Relaxed structures: InAs/Al0.6875Ga0.3125As0.375Sb0.625 on InP(001)

Each layer is strained to the substrate's lattice, and an alloy is one quasirandom cell.

A superlattice of the two layers (Al18As33Ga6In24Sb15), relaxed in r2SCAN:
96
Lattice="8.3226 0 0 0 8.3226 0 0 0 37.0352" pbc="T T T"
In 4.162 4.081 0.683
In 4.162 0.056 0.778
In 0 4.152 0.762
In -0.001 0.01 0.86
As 2.104 4.143 2.312
As 6.22 4.143 2.313
As 2.104 0.014 2.382
As 6.219 0.014 2.383
In 2.083 2.097 3.944
In 6.24 2.098 3.945
In 2.103 6.223 3.911
In 6.22 6.223 3.911
As 0 2.088 5.515
As 4.161 2.089 5.521
As 0 6.233 5.474
As 4.161 6.234 5.515
In 4.161 -0.001 7.087
In 0 4.172 7.082
In 4.161 4.163 7.099
In 0 8.311 7.071
As 2.076 4.165 8.664
As 6.246 4.165 8.664
As 2.077 8.321 8.663
As 6.246 8.321 8.663
In 2.08 2.085 10.241
In 6.243 2.085 10.241
In 2.08 6.24 10.243
In 6.243 6.24 10.243
As 0 2.096 11.82
As 4.161 2.094 11.825
As 0 6.232 11.821
As 4.161 6.231 11.819
In 0 0.003 13.373
In 0 4.164 13.42
In 4.161 4.167 13.425
In 4.161 8.32 13.38
As 2.077 8.318 14.946
As 6.246 8.319 14.945
As 2.078 4.171 15.011
As 6.245 4.171 15.011
In 2.082 2.051 16.543
In 6.24 2.051 16.542
In 2.065 6.278 16.567
In 6.258 6.278 16.567
As 0 2.034 18.137
As 4.161 2.044 18.134
As 4.161 6.29 18.138
As 0 6.288 18.192
Al 0 4.138 19.417
Al 4.161 4.167 19.394
Al 0 0.027 19.591
Ga 4.161 0.005 19.567
As 2.092 0.029 20.975
As 6.23 0.029 20.976
Sb 2.091 4.146 20.989
Sb 6.231 4.146 20.989
Al 2.084 6.36 22.417
Al 6.236 6.36 22.419
Al 2.167 1.976 22.499
Al 6.156 1.976 22.499
Sb 0 2.041 24.024
As 4.161 2.044 23.955
Sb 0.001 6.28 24.019
Sb 4.159 6.26 24.017
Al 4.164 0.124 25.48
Al 4.162 4.021 25.453
Al 8.32 4.162 25.589
Ga -0.001 8.32 25.637
Sb 2.123 0.032 27.126
Sb 6.2 0.043 27.127
Sb 2.123 4.123 27.14
Sb 6.197 4.119 27.139
Ga 2.193 6.259 28.663
Ga 6.129 6.261 28.653
Ga 2.084 2.056 28.762
Al 6.241 2.061 28.794
As 0.006 2.03 30.145
As 4.156 2.048 30.144
As 4.163 6.276 30.136
Sb 8.321 6.266 30.132
Al 4.158 4.162 31.43
Al 0.004 4.033 31.537
Ga 4.159 0.007 31.588
Al 0.004 0.105 31.689
As 2.114 0.051 33.035
As 6.211 0.052 33.031
Sb 2.119 4.131 33.068
Sb 6.204 4.127 33.062
Al 2.079 6.37 34.462
Al 6.244 6.368 34.457
Al 2.212 1.971 34.596
Al 6.111 1.97 34.595
Sb 0 2.032 36.033
Sb 4.163 6.278 36.037
Sb 8.321 6.292 36.046
As 4.162 2.021 36.082
